Relaxed surfaces of AlTaO4 (C2/m)

Miller indices refer to the conventional cell with roughly a = 12.1 Å, b = 3.8 Å, c = 6.4 Å, beta = 107.7°. A slab's termination, or an adsorbate's site, needn't be the most stable one. Unless it was free, the lattice is the bulk crystal's, which may come from another functional.

A (40-1) slab (8 Al, 32 O and 8 Ta atoms), relaxed in r2SCAN+rVV10:
48
Lattice="3.7724 0 0 1.8862 12.4658 0 0 0 26.0269" pbc="T T F"
O 3.772 2.306 7.427
O 1.886 4.361 7.38
Ta 3.772 4.4 7.935
O 3.772 6.236 8.238
O 1.886 8.446 8.239
O 1.886 11.97 8.413
Al 3.772 7.978 8.642
Al 1.886 10.197 8.706
Ta 3.772 1.287 8.931
O 3.772 9.982 8.909
O 1.886 1.381 9.518
O 3.772 3.641 9.614
O 3.772 7.93 10.479
O 1.886 10.055 10.569
O 3.772 1.536 11.132
Ta 3.772 10.128 11.071
Al 3.772 3.477 11.424
O 3.772 11.895 11.411
Al 1.886 1.25 11.45
O 1.886 3.201 11.744
O 3.772 5.283 11.682
Ta 3.772 7.022 12.143
O 1.886 7.154 12.648
O 3.772 9.222 12.708
O 1.886 1.175 13.319
O 3.772 3.244 13.379
Ta 1.886 3.376 13.884
O 1.886 5.114 14.345
O 3.772 7.197 14.283
Al 1.886 6.92 14.603
Al 3.772 9.147 14.576
O 3.772 10.968 14.616
O 1.886 8.861 14.895
Ta 1.886 0.269 14.956
O 3.772 0.342 15.458
O 1.886 2.467 15.548
O 1.886 6.756 16.413
O 3.772 9.016 16.509
O 1.886 0.415 17.118
Ta 1.886 9.11 17.096
Al 3.772 0.201 17.321
Al 1.886 2.419 17.385
O 1.886 10.893 17.614
O 3.772 1.951 17.788
O 1.886 4.161 17.788
Ta 1.886 5.997 18.092
O 3.772 6.036 18.646
O 1.886 8.091 18.6

A (110) slab (6 Al, 24 O and 6 Ta atoms), relaxed in r2SCAN+rVV10:
36
Lattice="6.3386 0 0 -1.8716 6.1688 0 0 0 24.6397" pbc="T T F"
O 1.092 4.46 7.427
O 2.771 2.332 7.911
O 2.965 6.138 8.033
Al 2.759 4.286 8.126
O 4.567 3.935 8.221
Ta 4.538 1.716 8.49
O 0.001 2.283 8.894
Ta -0.025 4.49 8.887
O 1.659 0.117 9.207
Al 1.694 1.889 9.451
O 1.916 3.898 9.723
O 3.774 1.611 10.15
O -0.218 4.095 10.921
O 1.548 1.95 11.376
Al 1.622 3.926 11.586
O 1.741 5.7 11.923
Ta 3.469 1.321 12.106
O 3.367 3.587 12.055
Ta -1.247 4.167 12.533
O 5.193 1.901 12.585
O -1.39 5.957 12.717
Al 0.6 1.562 13.054
O 0.674 3.538 13.264
O 2.44 1.392 13.719
O 4.786 3.876 14.49
O 0.305 1.589 14.917
Al 0.528 3.599 15.189
O 0.562 5.371 15.433
O 2.221 3.205 15.745
Ta 2.247 0.997 15.752
Ta 4.022 3.771 16.15
O 3.993 1.553 16.419
Al 5.801 1.201 16.513
O 3.724 5.518 16.607
O -0.549 3.155 16.729
O 1.129 1.028 17.213

A (010) slab (12 Al, 48 O and 12 Ta atoms), relaxed in r2SCAN+rVV10:
72
Lattice="6.4465 0 0 -2.7659 11.5296 0 0 0 24.331" pbc="T T F"
O 4.241 0.686 7.131
O -0.56 10.844 7.131
O 0.376 1.586 7.244
O 3.305 9.943 7.244
O -0.692 3.95 7.407
O 4.373 7.579 7.407
Ta 2.138 1.229 7.592
Al 5.124 2.261 7.575
O 3.224 2.841 7.573
O 0.457 8.688 7.573
Al -1.444 9.269 7.575
Ta 1.542 10.301 7.592
Ta -0.314 4.496 9.131
Ta 3.994 7.034 9.131
O 3.975 5.111 9.246
O -0.294 6.418 9.246
O 1.447 4.002 9.292
O 2.234 7.527 9.292
O 2.254 1.195 9.404
O 4.989 2.61 9.374
Al 3.16 3.527 9.351
Al 0.52 8.003 9.351
O -1.309 8.92 9.374
O 1.427 10.335 9.404
O -0.624 4.097 11.111
O 4.305 7.432 11.111
Al 5.124 2.309 11.233
O 3.237 2.965 11.17
O 0.444 8.564 11.17
Al -1.444 9.221 11.233
O 0.336 1.602 11.34
O 3.345 9.928 11.34
O 4.296 0.691 11.423
Ta 2.087 1.184 11.399
Ta 1.593 10.345 11.399
O -0.615 10.839 11.423
Ta -0.247 4.581 12.932
O 3.991 5.074 12.908
O -0.311 6.455 12.908
Ta 3.928 6.949 12.932
O 1.505 4.163 12.991
O 2.176 7.367 12.991
Al 3.163 3.456 13.098
Al 0.518 8.073 13.098
O 2.465 1.668 13.22
O 5.05 2.8 13.161
O -1.369 8.73 13.161
O 1.216 9.862 13.22
O -0.414 4.57 14.927
O 4.094 6.96 14.927
O 0.393 1.763 15.039
Al 5.126 2.238 14.98
O 3.297 3.155 14.957
O 0.383 8.375 14.957
Al -1.446 9.292 14.98
O 3.287 9.767 15.039
O 4.312 0.654 15.085
O -0.631 10.876 15.085
Ta 2.154 1.269 15.2
Ta 1.527 10.261 15.2
Ta -0.298 4.536 16.739
Ta 3.979 6.993 16.739
O 5.063 2.924 16.758
Al 3.162 3.504 16.756
Al 0.518 8.026 16.756
O -1.382 8.606 16.758
O 2.532 1.815 16.924
O 1.148 9.715 16.924
O 1.465 4.179 17.087
O 2.216 7.351 17.087
O 4.046 5.079 17.2
O -0.365 6.45 17.2

A (001) slab (6 Al, 24 O and 6 Ta atoms), relaxed in r2SCAN+rVV10 with the first 16 atoms held:
36
Lattice="3.7724 0 0 -1.8862 6.0514 0 0 0 31.6737" pbc="T T F"
O 1.886 2.17 11.892
O 1.886 6.036 11.941
O 0 1.921 13.64
O 1.886 4.106 13.591
Al 1.886 2.287 13.865
O 1.886 0.339 14.008
Ta 1.886 5.895 14.198
O 1.886 2.436 15.673
O 1.886 5.746 16
Ta 1.886 2.287 17.476
O 0 1.792 17.665
Al 1.886 5.895 17.809
O 1.886 0.21 18.034
O 1.886 4.076 18.083
O 1.886 2.146 19.732
O 1.886 6.012 19.781
O 0 0.051 7.387
O 0 3.852 7.515
O 1.886 2.3 7.655
Al 1.886 4.314 7.774
Ta 0 1.803 8.028
O 1.886 4.39 9.558
O 0 1.667 9.826
Ta 1.886 4.245 11.351
O 0 3.75 11.534
Al 0 1.802 11.649
Al 1.886 0.329 20.025
O 0 4.432 20.14
Ta 1.886 3.937 20.322
O 1.886 0.464 21.848
O 1.886 3.792 22.116
Ta 1.886 0.327 23.645
Al 1.886 3.868 23.9
O 1.886 5.882 24.019
O 0 4.33 24.158
O 1.886 2.079 24.287

A (40-1) slab (12 Al, 48 O and 12 Ta atoms), relaxed in r2SCAN+rVV10 with the first 24 atoms held:
72
Lattice="3.7724 0 0 1.8862 12.4658 0 0 0 31.9893" pbc="T T F"
O 1.886 1.176 13.412
O 3.772 3.273 13.417
Ta 1.886 3.375 13.937
O 3.772 7.217 14.232
O 1.886 5.125 14.392
Al 3.772 9.181 14.454
Al 1.886 6.932 14.555
O 3.772 10.987 14.616
O 1.886 8.896 14.776
Ta 1.886 0.272 15.071
O 3.772 0.374 15.591
O 1.886 2.471 15.596
O 1.886 6.891 16.394
O 3.772 8.988 16.398
Ta 1.886 9.091 16.918
O 1.886 0.467 17.213
Al 1.886 2.43 17.435
O 1.886 10.841 17.373
Al 3.772 0.182 17.536
O 1.886 4.237 17.597
O 3.772 2.146 17.757
Ta 1.886 5.988 18.052
O 3.772 6.09 18.573
O 1.886 8.187 18.577
O 1.886 4.334 7.415
O 3.772 2.292 7.466
Ta 3.772 4.374 7.965
O 3.772 6.22 8.229
O 1.886 8.444 8.192
O 1.886 11.975 8.423
Al 3.772 7.967 8.6
Al 1.886 10.194 8.658
O 3.772 9.983 8.859
Ta 3.772 1.282 8.977
O 1.886 1.371 9.567
O 3.772 3.621 9.649
O 3.772 7.927 10.431
O 1.886 10.065 10.519
Ta 3.772 10.147 11.011
O 3.772 1.526 11.19
O 3.772 11.893 11.432
Al 1.886 1.244 11.529
Al 3.772 3.462 11.465
O 3.772 5.274 11.669
O 1.886 3.187 11.793
Ta 3.772 7.018 12.094
O 1.886 7.14 12.605
O 3.772 9.224 12.633
O 3.772 0.139 19.356
O 1.886 2.223 19.384
Ta 3.772 2.345 19.895
O 1.886 6.176 20.197
O 3.772 4.089 20.32
Al 3.772 5.901 20.524
Al 1.886 8.119 20.461
O 1.886 9.936 20.557
O 3.772 7.837 20.799
Ta 1.886 11.682 20.978
O 3.772 11.764 21.47
O 3.772 1.436 21.558
O 3.772 5.742 22.341
O 1.886 7.992 22.422
Ta 3.772 8.081 23.012
O 1.886 11.846 23.13
Al 3.772 11.635 23.331
Al 3.772 1.396 23.389
O 3.772 9.854 23.566
O 1.886 0.919 23.797
O 3.772 3.143 23.76
Ta 3.772 4.988 24.024
O 3.772 7.071 24.524
O 1.886 5.029 24.574
